Relaxed surfaces of SrV4O9 (P4/n)

Miller indices refer to the conventional cell with roughly a = 8.4 Å, c = 5.3 Å. A slab's termination, or an adsorbate's site, needn't be the most stable one. Unless it was free, the lattice is the bulk crystal's, which may come from another functional.

A (111) slab (36 O, 4 Sr and 16 V atoms), relaxed in r2SCAN+U:
56
Lattice="9.9081 0 0 2.8682 9.4839 0 0 0 25.1881" pbc="T T F"
O 5.536 8.769 8.171
O 0.742 2.027 8.585
O 4.779 5.999 8.896
V 4.588 7.792 9.002
O 7.913 0.944 9.268
V 9.789 1.359 9.738
O 9.399 5.67 9.654
O 6.814 4.14 9.883
Sr 10.58 7.979 9.95
O 3.175 8.877 9.971
V 7.025 2.234 10.137
O 8.152 8.426 10.219
V 5.526 5.51 10.543
V 8.453 4.821 10.661
O 8.782 2.816 10.825
O 5.277 7.571 10.823
O 5.667 1.807 10.957
Sr 3.363 2.512 11.195
O 0.991 1.456 11.358
O 11.722 6.296 11.435
V 7.114 8.023 11.39
O 4.462 4.676 11.459
O 7.202 6.058 11.494
V 4.227 9.042 11.662
O 3.225 0.103 12.061
O 10.578 9.19 12.156
V 9.94 2.787 12.447
O 9.441 4.693 12.395
O 1.756 3.635 12.808
V 11.164 5.541 12.753
O 3.49 8.621 13.044
O 7.973 8.228 13.136
V 9.839 8.768 13.537
O 4.001 2.274 13.705
V 4.085 0.308 13.808
O 9.384 2.028 13.764
O 6.744 3.65 13.758
O 10.205 6.872 13.844
Sr 7.835 5.82 14.003
O 5.533 6.524 14.242
O 5.921 0.756 14.374
O 2.419 5.519 14.371
V 2.747 3.511 14.538
V 5.67 2.817 14.663
O 5.91 9.395 14.977
V 4.174 6.102 15.06
O 10.892 8.934 15.231
Sr 0.617 0.352 15.25
O 4.384 4.193 15.317
O 1.807 2.66 15.549
V 11.319 6.971 15.465
O 3.29 7.385 15.94
V 6.598 0.522 16.197
O 6.399 2.312 16.316
O 10.462 6.301 16.618
O 8.509 9.016 17.005

A (111) slab with OH added as an adsorbate (1 H, 37 O, 4 Sr and 16 V atoms, net moment 1 μB), relaxed in r2SCAN+U with the first 16 atoms held:
58
Lattice="9.9081 0 0 2.8682 9.4839 0 0 0 25.1881" pbc="T T F"
O 5.429 8.652 6.899
O 0.865 2.038 7.555
O 4.712 5.914 7.739
V 4.525 7.706 7.81
O 7.928 0.959 8.037
O 9.347 5.645 8.441
V 9.792 1.34 8.599
O 6.785 4.111 8.709
Sr 10.541 7.982 8.694
O 3.157 8.854 8.789
V 7.01 2.206 8.937
O 8.111 8.383 8.972
V 5.492 5.462 9.387
V 8.425 4.802 9.473
O 5.251 7.527 9.625
O 8.761 2.793 9.66
O 5.597 1.768 9.659
Sr 3.286 2.457 9.852
O 11.767 6.224 10.009
O 0.926 1.383 10.249
V 7.092 8.002 10.17
O 4.441 4.612 10.304
O 7.185 6.047 10.309
V 4.196 8.98 10.497
O 10.588 9.34 10.796
O 3.2 0.065 10.867
O 9.463 4.701 11.17
V 9.92 2.782 11.273
V 11.216 5.533 11.368
O 1.765 3.618 11.495
O 8.017 8.275 11.887
O 3.479 8.523 11.88
V 9.871 8.858 12.175
O 4.043 2.289 12.378
O 6.781 3.711 12.353
O 10.307 6.961 12.356
V 4.146 0.345 12.576
O 9.375 2.078 12.625
Sr 7.95 5.863 12.814
O 2.451 5.546 12.991
O 6.031 0.842 13.124
O 5.639 6.594 13.069
V 2.791 3.545 13.197
V 5.711 2.881 13.257
V 4.199 6.145 13.73
O 10.893 8.941 13.827
O 6.02 9.46 13.791
O 4.437 4.238 13.944
V 11.305 6.979 14.031
Sr 0.648 0.39 14.128
O 1.883 2.729 14.255
O 3.246 7.341 14.652
V 7.062 0.805 14.897
O 6.484 2.454 14.932
O 10.256 6.277 15.014
O 8.744 1.126 15.679
O 9.042 9.468 15.906
H 8.723 1.858 16.305

A (111) slab with OH added as an adsorbate (1 H, 37 O, 4 Sr and 16 V atoms, net moment 1 μB), relaxed in r2SCAN+U with the first 16 atoms held:
58
Lattice="9.9081 0 0 2.8682 9.4839 0 0 0 25.1881" pbc="T T F"
O 5.429 8.652 6.899
O 0.865 2.038 7.555
O 4.712 5.914 7.739
V 4.525 7.706 7.81
O 7.928 0.959 8.037
O 9.347 5.645 8.441
V 9.792 1.34 8.599
O 6.785 4.111 8.709
Sr 10.541 7.982 8.694
O 3.157 8.854 8.789
V 7.01 2.206 8.937
O 8.111 8.383 8.972
V 5.492 5.462 9.387
V 8.425 4.802 9.473
O 5.251 7.527 9.625
O 8.761 2.793 9.66
O 5.587 1.772 9.64
Sr 3.279 2.458 9.827
O 1.882 6.194 9.951
O 0.923 1.378 10.249
V 7.093 8.001 10.17
O 4.444 4.611 10.307
O 7.185 6.049 10.309
V 4.195 8.978 10.495
O 10.592 9.396 10.769
O 3.198 0.067 10.86
O 9.471 4.705 11.167
V 9.92 2.783 11.27
V 11.232 5.527 11.32
O 1.768 3.611 11.472
O 8.027 8.287 11.882
O 3.481 8.51 11.879
V 9.878 8.888 12.142
O 10.347 6.999 12.261
O 4.045 2.3 12.361
O 6.786 3.736 12.366
V 4.147 0.356 12.565
O 9.372 2.08 12.622
Sr 7.989 5.882 12.844
O 2.447 5.546 12.954
O 6.028 0.859 13.107
O 5.655 6.594 13.119
V 2.787 3.546 13.177
V 5.71 2.895 13.251
V 4.188 6.146 13.721
O 10.885 8.943 13.802
O 6.019 9.474 13.78
O 4.425 4.242 13.938
V 11.277 6.978 13.963
Sr 0.643 0.388 14.117
O 1.879 2.731 14.236
O 3.204 7.331 14.627
V 7.052 0.802 14.881
O 6.481 2.455 14.926
O 10.15 6.262 14.861
O 8.732 1.111 15.67
O 9.03 9.451 15.88
H 8.712 1.849 16.287

A (111) slab with OH added as an adsorbate (1 H, 37 O, 4 Sr and 16 V atoms, net moment 1 μB), relaxed in r2SCAN+U with the first 16 atoms held:
58
Lattice="9.9081 0 0 2.8682 9.4839 0 0 0 25.1881" pbc="T T F"
O 5.429 8.652 6.899
O 0.865 2.038 7.555
O 4.712 5.914 7.739
V 4.525 7.706 7.81
O 7.928 0.959 8.037
O 9.347 5.645 8.441
V 9.792 1.34 8.599
O 6.785 4.111 8.709
Sr 10.541 7.982 8.694
O 3.157 8.854 8.789
V 7.01 2.206 8.937
O 8.111 8.383 8.972
V 5.492 5.462 9.387
V 8.425 4.802 9.473
O 5.251 7.527 9.625
O 8.761 2.793 9.66
O 5.587 1.77 9.639
Sr 3.28 2.457 9.827
O 1.88 6.196 9.957
O 0.923 1.379 10.249
V 7.093 8.001 10.17
O 4.442 4.612 10.305
O 7.185 6.049 10.309
V 4.196 8.978 10.495
O 10.592 9.391 10.77
O 3.198 0.066 10.861
O 9.47 4.705 11.167
V 9.92 2.783 11.27
V 11.231 5.528 11.324
O 1.768 3.612 11.472
O 8.026 8.286 11.883
O 3.481 8.512 11.878
V 9.877 8.887 12.144
O 6.785 3.732 12.345
O 10.343 6.997 12.27
O 4.045 2.298 12.358
V 4.147 0.356 12.565
O 9.374 2.079 12.622
Sr 7.985 5.878 12.838
O 2.446 5.544 12.959
O 6.031 0.861 13.106
O 5.656 6.596 13.114
V 5.714 2.895 13.24
V 2.789 3.545 13.176
V 4.192 6.145 13.719
O 10.886 8.945 13.802
O 6.023 9.474 13.783
O 4.43 4.242 13.931
V 11.28 6.98 13.969
Sr 0.646 0.389 14.118
O 1.88 2.731 14.236
O 3.209 7.333 14.627
V 7.058 0.81 14.878
O 6.5 2.467 14.912
O 10.16 6.267 14.876
O 8.737 1.095 15.68
O 9.019 9.477 15.874
H 8.717 1.788 16.347

A (111) slab with O added as an adsorbate (37 O, 4 Sr and 16 V atoms), relaxed in r2SCAN+U with the first 16 atoms held:
57
Lattice="9.9081 0 0 2.8682 9.4839 0 0 0 25.1881" pbc="T T F"
O 5.429 8.652 6.899
O 0.865 2.038 7.555
O 4.712 5.914 7.739
V 4.525 7.706 7.81
O 7.928 0.959 8.037
O 9.347 5.645 8.441
V 9.792 1.34 8.599
O 6.785 4.111 8.709
Sr 10.541 7.982 8.694
O 3.157 8.854 8.789
V 7.01 2.206 8.937
O 8.111 8.383 8.972
V 5.492 5.462 9.387
V 8.425 4.802 9.473
O 5.251 7.527 9.625
O 8.761 2.793 9.66
O 5.587 1.747 9.62
Sr 3.286 2.443 9.81
O 1.898 6.192 9.888
O 0.928 1.377 10.243
V 7.09 7.991 10.165
O 4.432 4.611 10.29
O 7.189 6.054 10.299
V 4.197 8.979 10.503
O 10.524 9.408 10.831
O 3.209 0.049 10.866
O 9.485 4.723 11.163
V 9.934 2.791 11.264
V 11.246 5.531 11.258
O 1.784 3.63 11.416
O 8.072 8.272 11.881
O 3.465 8.522 11.875
O 6.805 3.757 12.223
O 10.356 7.068 12.159
V 9.824 8.877 12.186
O 4.049 2.297 12.327
V 4.157 0.373 12.561
O 9.397 2.084 12.613
O 2.465 5.588 12.867
Sr 7.982 5.803 12.895
O 6.065 0.84 12.969
O 5.687 6.66 13.045
V 2.822 3.583 13.119
V 5.752 2.926 13.176
V 4.218 6.197 13.64
O 10.883 8.943 13.683
O 3.184 0.024 13.792
O 4.464 4.303 13.832
V 11.302 6.996 13.88
Sr 0.663 0.474 14.248
O 1.914 2.793 14.192
O 3.207 7.348 14.566
O 10.154 6.254 14.725
O 6.491 2.546 14.784
V 7.217 0.887 14.943
O 8.724 1.081 15.62
O 9.164 9.479 15.887

A (111) slab with O2H added as an adsorbate (1 H, 38 O, 4 Sr and 16 V atoms, net moment 1 μB), relaxed in r2SCAN+U with the first 16 atoms held:
59
Lattice="9.9081 0 0 2.8682 9.4839 0 0 0 25.1881" pbc="T T F"
O 5.429 8.652 6.899
O 0.865 2.038 7.555
O 4.712 5.914 7.739
V 4.525 7.706 7.81
O 7.928 0.959 8.037
O 9.347 5.645 8.441
V 9.792 1.34 8.599
O 6.785 4.111 8.709
Sr 10.541 7.982 8.694
O 3.157 8.854 8.789
V 7.01 2.206 8.937
O 8.111 8.383 8.972
V 5.492 5.462 9.387
V 8.425 4.802 9.473
O 5.251 7.527 9.625
O 8.761 2.793 9.66
O 5.6 1.769 9.663
Sr 3.288 2.462 9.86
O 11.754 6.235 10.037
O 0.927 1.386 10.247
V 7.09 8.001 10.167
O 4.444 4.614 10.308
O 7.182 6.044 10.31
V 4.194 8.983 10.496
O 3.198 0.071 10.849
O 10.589 9.322 10.815
O 9.457 4.701 11.176
V 9.922 2.782 11.275
V 11.207 5.534 11.392
O 1.764 3.621 11.504
O 8.008 8.268 11.882
O 3.473 8.536 11.882
V 9.862 8.851 12.193
O 4.043 2.291 12.391
O 10.294 6.954 12.393
O 6.792 3.691 12.456
V 4.128 0.341 12.564
O 9.385 2.07 12.625
Sr 7.931 5.872 12.812
O 2.444 5.537 13.017
O 5.997 0.824 13.111
O 5.614 6.575 13.072
V 2.788 3.537 13.211
V 5.703 2.846 13.322
V 4.188 6.129 13.761
O 5.983 9.454 13.764
O 10.86 8.939 13.877
O 4.427 4.221 13.985
Sr 0.647 0.38 14.128
V 11.294 6.969 14.063
O 1.869 2.716 14.255
O 3.236 7.349 14.66
V 6.865 0.628 14.979
O 6.447 2.348 15.004
O 10.263 6.256 15.055
O 8.644 9.224 15.693
O 9.087 1.73 15.757
H 8.529 2.529 15.773
O 8.19 0.717 16.268

A (111) slab with O2H added as an adsorbate (1 H, 38 O, 4 Sr and 16 V atoms, net moment 1 μB), relaxed in r2SCAN+U with the first 16 atoms held:
59
Lattice="9.9081 0 0 2.8682 9.4839 0 0 0 25.1881" pbc="T T F"
O 5.429 8.652 6.899
O 0.865 2.038 7.555
O 4.712 5.914 7.739
V 4.525 7.706 7.81
O 7.928 0.959 8.037
O 9.347 5.645 8.441
V 9.792 1.34 8.599
O 6.785 4.111 8.709
Sr 10.541 7.982 8.694
O 3.157 8.854 8.789
V 7.01 2.206 8.937
O 8.111 8.383 8.972
V 5.492 5.462 9.387
V 8.425 4.802 9.473
O 5.251 7.527 9.625
O 8.761 2.793 9.66
O 5.591 1.769 9.647
Sr 3.281 2.458 9.829
O 1.879 6.201 9.962
O 0.924 1.381 10.248
V 7.092 8 10.169
O 4.442 4.612 10.305
O 7.185 6.048 10.309
V 4.195 8.98 10.496
O 10.594 9.386 10.775
O 3.198 0.068 10.855
O 9.471 4.704 11.168
V 9.922 2.782 11.273
V 11.232 5.528 11.328
O 1.77 3.613 11.473
O 8.026 8.286 11.879
O 3.482 8.526 11.885
V 9.877 8.881 12.147
O 10.343 6.994 12.279
O 4.05 2.299 12.36
O 6.789 3.73 12.354
V 4.141 0.356 12.559
O 9.385 2.078 12.629
Sr 7.982 5.881 12.834
O 2.453 5.546 12.96
O 6.017 0.853 13.109
O 5.653 6.598 13.102
V 2.795 3.547 13.176
V 5.719 2.895 13.252
V 4.195 6.148 13.724
O 10.874 8.939 13.816
O 6.018 9.469 13.776
O 4.435 4.242 13.936
V 11.284 6.975 13.977
Sr 0.666 0.396 14.137
O 1.886 2.729 14.231
O 3.213 7.339 14.628
V 6.978 0.761 14.879
O 6.517 2.464 14.923
O 10.17 6.255 14.884
O 8.672 0.998 15.662
O 8.912 9.433 15.855
H 8.116 2.602 16.487
O 8.547 1.803 16.838

A (111) slab with O2H added as an adsorbate (1 H, 38 O, 4 Sr and 16 V atoms, net moment 1 μB), relaxed in r2SCAN+U with the first 16 atoms held:
59
Lattice="9.9081 0 0 2.8682 9.4839 0 0 0 25.1881" pbc="T T F"
O 5.429 8.652 6.899
O 0.865 2.038 7.555
O 4.712 5.914 7.739
V 4.525 7.706 7.81
O 7.928 0.959 8.037
O 9.347 5.645 8.441
V 9.792 1.34 8.599
O 6.785 4.111 8.709
Sr 10.541 7.982 8.694
O 3.157 8.854 8.789
V 7.01 2.206 8.937
O 8.111 8.383 8.972
V 5.492 5.462 9.387
V 8.425 4.802 9.473
O 5.251 7.527 9.625
O 8.761 2.793 9.66
O 5.582 1.771 9.632
Sr 3.273 2.453 9.804
O 1.885 6.201 9.943
V 7.094 8 10.171
O 0.919 1.377 10.25
O 4.439 4.61 10.302
O 7.188 6.05 10.304
V 4.194 8.977 10.497
O 10.597 9.405 10.768
O 3.196 0.064 10.858
O 9.473 4.706 11.167
V 9.919 2.782 11.272
V 11.233 5.534 11.31
O 1.769 3.615 11.451
O 8.038 8.297 11.877
O 3.484 8.511 11.884
V 9.889 8.9 12.144
O 4.051 2.298 12.325
O 6.798 3.73 12.279
O 10.354 7.011 12.26
V 4.15 0.36 12.554
O 9.378 2.086 12.632
Sr 7.999 5.881 12.831
O 2.455 5.555 12.931
O 6.03 0.869 13.104
V 2.801 3.555 13.146
O 5.681 6.611 13.059
V 5.721 2.911 13.183
V 4.214 6.159 13.662
O 10.909 8.972 13.8
O 6.034 9.479 13.78
O 4.451 4.257 13.877
V 11.31 7.003 13.95
Sr 0.671 0.395 14.141
O 1.906 2.739 14.213
O 3.244 7.326 14.599
V 7.073 0.871 14.852
O 6.508 2.516 14.868
O 10.197 6.313 14.881
O 8.693 1.295 15.711
O 6.307 0.022 15.947
O 9.295 0.171 16.396
H 11.413 9.242 16.854
